Relaxed crystal structures

LaMnSi (P4/nmm), relaxed in PBE:
{"group": "P4/nmm", "origin": 2, "cell": {"a": 4.004, "c": 7.845}, "sites": [["La", "2c", 0.25, 0.25, 0.6822], ["Mn", "2a", 0.75, 0.25, 0], ["Si", "2c", 0.25, 0.25, 0.1717]]}

MnIrSi (Pnma), relaxed in PBE:
{"group": "Pnma", "cell": {"a": 6.196, "b": 3.817, "c": 7.171}, "sites": [["Mn", "4c", 0.0257, 0.25, 0.1694], ["Ir", "4c", 0.1607, 0.25, 0.5608], ["Si", "4c", 0.775, 0.25, 0.6288]]}

Ru2MnSi (Fm-3m), relaxed in PBE:
{"group": "Fm-3m", "cell": {"a": 5.909}, "sites": [["Mn", "4a", 0, 0, 0], ["Si", "4b", 0.5, 0.5, 0.5], ["Ru", "8c", 0.25, 0.25, 0.25]]}

MnRu4Si3 (P4/mmm), relaxed in PBE:
{"group": "P4/mmm", "cell": {"a": 5.9, "c": 2.938}, "sites": [["Mn", "1a", 0, 0, 0], ["Si", "1c", 0.5, 0.5, 0], ["Si", "2f", 0, 0.5, 0], ["Ru", "4k", 0.2567, 0.2567, 0.5]]}

MnRu4Si3 (Im-3m), relaxed in PBE:
{"group": "Im-3m", "cell": {"a": 5.878}, "sites": [["Mn", "2a", 0, 0, 0], ["Si", "6b", 0, 0.5, 0.5], ["Ru", "8c", 0.25, 0.25, 0.25]]}

MnRu4Si3 (P4/mmm), relaxed in PBE:
{"group": "P4/mmm", "cell": {"a": 4.16, "c": 5.9}, "sites": [["Mn", "1a", 0, 0, 0], ["Si", "1b", 0, 0, 0.5], ["Si", "1c", 0.5, 0.5, 0], ["Si", "1d", 0.5, 0.5, 0.5], ["Ru", "4i", 0, 0.5, 0.2579]]}

Os2MnSi (Fm-3m), relaxed in PBE:
{"group": "Fm-3m", "cell": {"a": 5.94}, "sites": [["Mn", "4a", 0, 0, 0], ["Si", "4b", 0.5, 0.5, 0.5], ["Os", "8c", 0.25, 0.25, 0.25]]}
